Relaxed structures from a DFT study of SiH3 adsorbed on fluorinated α-Al2O3(0001), with 15.3 bridging F per nm²

They can include metastable forms and reference structures, such as a clean host or a free molecule. Learned potentials proposed many of the starting structures, and made any amorphous part.

A slab (Al42F42H3O42Si, net moment 1 μB), relaxed in r2SCAN+rVV10 with the first 28 atoms held:
130
Lattice="12.5758 0 0 -6.2879 10.891 0 0 0 23" pbc="T T F"
F 10.91 0.639 5
F 1.387 1.123 5.001
F 3.873 1.349 5.001
F 6.419 2.195 5.001
F 9.472 2.679 5
F -0.618 2.905 5
F 1.928 3.751 5
F 4.981 4.235 5
F 7.466 4.461 5
F -2.563 5.307 5
F 0.489 5.791 5
F 2.975 6.017 5
F 5.521 6.863 5
F -4.002 7.347 5
F -1.516 7.573 5
F 1.03 8.419 5.001
F 4.082 8.903 5
F 6.568 9.129 5
F -3.462 9.975 5
F -0.409 10.459 5
F 2.077 10.684 5
Al 5.391 1.038 5.824
Al 0.899 2.593 5.824
Al 8.984 4.149 5.824
Al 4.492 5.705 5.824
Al 0.001 7.261 5.824
Al -4.49 8.817 5.824
Al 3.594 10.373 5.824
Al 2.696 0.519 6.153
Al 10.78 2.075 6.152
Al 6.289 3.631 6.153
Al 1.797 5.186 6.152
Al -2.694 6.742 6.152
Al 5.391 8.298 6.152
Al 0.899 9.854 6.153
O 4.28 0.076 7.066
O 6.778 0.556 7.066
O 9.605 0.924 7.066
O -0.212 1.632 7.066
O 2.287 2.112 7.066
O 5.114 2.48 7.066
O 7.873 3.188 7.066
O 10.371 3.668 7.066
O 0.622 4.036 7.066
O 3.382 4.744 7.066
O 5.88 5.224 7.066
O 8.707 5.592 7.066
O -1.11 6.3 7.066
O 1.388 6.78 7.066
O 4.215 7.148 7.066
O 6.975 7.856 7.066
O -3.103 8.336 7.066
O -0.276 8.704 7.066
O 2.483 9.412 7.066
O 4.982 9.891 7.066
O -4.768 10.259 7.066
Al 0.001 0 7.881
Al 8.085 1.556 7.881
Al 3.594 3.112 7.881
Al -0.898 4.668 7.881
Al 7.187 6.224 7.881
Al 2.696 7.78 7.881
Al -1.796 9.335 7.881
Al 5.391 1.037 8.426
Al 0.899 2.593 8.426
Al 8.984 4.149 8.426
Al 4.492 5.705 8.425
Al 0.001 7.262 8.425
Al -4.491 8.817 8.426
Al 3.594 10.373 8.426
O 8.362 0.113 9.242
O 11.189 0.483 9.242
O 1.113 0.961 9.242
O 3.87 1.668 9.242
O 6.698 2.038 9.241
O 9.197 2.517 9.242
O -0.621 3.225 9.242
O 2.206 3.594 9.241
O 4.706 4.072 9.241
O 7.464 4.78 9.242
O -2.285 5.15 9.242
O 0.214 5.629 9.241
O 2.972 6.337 9.24
O 5.799 6.706 9.242
O 8.299 7.185 9.242
O -1.52 7.892 9.242
O 1.307 8.262 9.242
O 3.807 8.741 9.242
O 6.565 9.448 9.242
O -3.184 9.818 9.242
O -0.684 10.296 9.242
Al 2.695 0.519 10.163
Al 10.78 2.075 10.163
Al 6.289 3.63 10.162
Al 1.796 5.187 10.159
Al -2.694 6.742 10.163
Al 5.39 8.298 10.163
Al 0.899 9.854 10.163
Al 0.001 0 10.476
Al 8.086 1.556 10.476
Al 3.595 3.11 10.476
Al -0.897 4.668 10.477
Al 7.187 6.223 10.477
Al 2.696 7.78 10.476
Al -1.796 9.335 10.477
F 7.057 0.401 11.311
F 9.6 1.243 11.311
F -0.485 1.469 11.311
F 2.565 1.958 11.311
F 5.111 2.796 11.308
F 7.6 3.025 11.31
F -1.926 3.513 11.311
F 0.619 4.354 11.309
F 3.112 4.585 11.303
F 6.158 5.068 11.311
F 8.702 5.91 11.311
F -1.383 6.136 11.311
F 1.667 6.624 11.31
F 4.21 7.466 11.31
F 6.701 7.692 11.311
F -2.825 8.18 11.311
F -0.281 9.022 11.311
F 2.21 9.248 11.311
F 5.26 9.736 11.311
F -4.773 10.578 11.311
F -2.282 10.804 11.311
H 4.471 5.911 13.847
H 3.956 3.525 14.018
H 2.164 5.18 14.217
Si 3.596 4.891 14.475

A slab (Al42F42H3O42Si, net moment 1 μB), relaxed in r2SCAN+rVV10 with the first 28 atoms held:
130
Lattice="12.5758 0 0 -6.2879 10.891 0 0 0 23" pbc="T T F"
F 10.91 0.639 5
F 1.387 1.123 5.001
F 3.873 1.349 5.001
F 6.419 2.195 5.001
F 9.472 2.679 5
F -0.618 2.905 5
F 1.928 3.751 5
F 4.981 4.235 5
F 7.466 4.461 5
F -2.563 5.307 5
F 0.489 5.791 5
F 2.975 6.017 5
F 5.521 6.863 5
F -4.002 7.347 5
F -1.516 7.573 5
F 1.03 8.419 5.001
F 4.082 8.903 5
F 6.568 9.129 5
F -3.462 9.975 5
F -0.409 10.459 5
F 2.077 10.684 5
Al 5.391 1.038 5.824
Al 0.899 2.593 5.824
Al 8.984 4.149 5.824
Al 4.492 5.705 5.824
Al 0.001 7.261 5.824
Al -4.49 8.817 5.824
Al 3.594 10.373 5.824
Al 2.696 0.519 6.153
Al 10.78 2.075 6.152
Al 6.289 3.631 6.153
Al 1.797 5.186 6.152
Al -2.694 6.742 6.152
Al 5.391 8.298 6.152
Al 0.899 9.854 6.152
O 4.28 0.076 7.066
O 6.778 0.556 7.066
O 9.605 0.924 7.066
O -0.212 1.632 7.066
O 2.287 2.112 7.066
O 5.114 2.48 7.066
O 7.873 3.188 7.066
O 10.371 3.668 7.066
O 0.622 4.036 7.066
O 3.381 4.744 7.066
O 5.88 5.224 7.066
O 8.706 5.592 7.065
O -1.11 6.3 7.066
O 1.389 6.78 7.066
O 4.215 7.147 7.066
O 6.975 7.856 7.065
O -3.103 8.336 7.066
O -0.276 8.703 7.066
O 2.483 9.412 7.066
O 4.982 9.892 7.066
O -4.767 10.259 7.066
Al 0.001 0 7.881
Al 8.085 1.556 7.881
Al 3.594 3.112 7.881
Al -0.897 4.668 7.881
Al 7.187 6.224 7.88
Al 2.696 7.78 7.881
Al -1.796 9.335 7.881
Al 5.391 1.038 8.426
Al 0.899 2.593 8.426
Al 8.983 4.149 8.425
Al 4.492 5.705 8.426
Al 0.001 7.261 8.426
Al -4.491 8.817 8.425
Al 3.594 10.373 8.425
O 8.362 0.113 9.242
O 11.188 0.483 9.242
O 1.112 0.961 9.242
O 3.87 1.669 9.241
O 6.697 2.038 9.242
O 9.197 2.517 9.242
O -0.621 3.224 9.242
O 2.206 3.594 9.242
O 4.706 4.073 9.242
O 7.463 4.78 9.241
O -2.285 5.15 9.241
O 0.214 5.629 9.242
O 2.972 6.336 9.242
O 5.799 6.706 9.241
O 8.299 7.184 9.241
O -1.519 7.892 9.241
O 1.307 8.262 9.242
O 3.807 8.74 9.241
O 6.565 9.448 9.241
O -3.184 9.818 9.241
O -0.684 10.296 9.242
Al 2.696 0.519 10.162
Al 10.78 2.075 10.163
Al 6.289 3.631 10.163
Al 1.797 5.186 10.163
Al -2.694 6.742 10.161
Al 5.39 8.298 10.161
Al 0.899 9.854 10.163
Al 0 0 10.476
Al 8.085 1.556 10.476
Al 3.594 3.112 10.476
Al -0.897 4.668 10.476
Al 7.187 6.223 10.476
Al 2.696 7.779 10.476
Al -1.796 9.336 10.476
F 7.057 0.401 11.311
F 9.6 1.243 11.311
F -0.485 1.468 11.311
F 2.565 1.957 11.31
F 5.108 2.799 11.311
F 7.599 3.025 11.311
F -1.926 3.513 11.31
F 0.617 4.354 11.311
F 3.108 4.58 11.311
F 6.158 5.069 11.311
F 8.703 5.909 11.309
F -1.383 6.136 11.31
F 1.667 6.625 11.311
F 4.211 7.466 11.31
F 6.702 7.693 11.308
F -2.826 8.18 11.308
F -0.282 9.022 11.311
F 2.21 9.248 11.311
F 5.258 9.736 11.309
F -4.772 10.577 11.308
F -2.281 10.805 11.309
H 8.238 7.411 13.963
H 6.787 9.384 13.961
H -3.354 9.654 13.959
Si -4.493 8.817 14.408
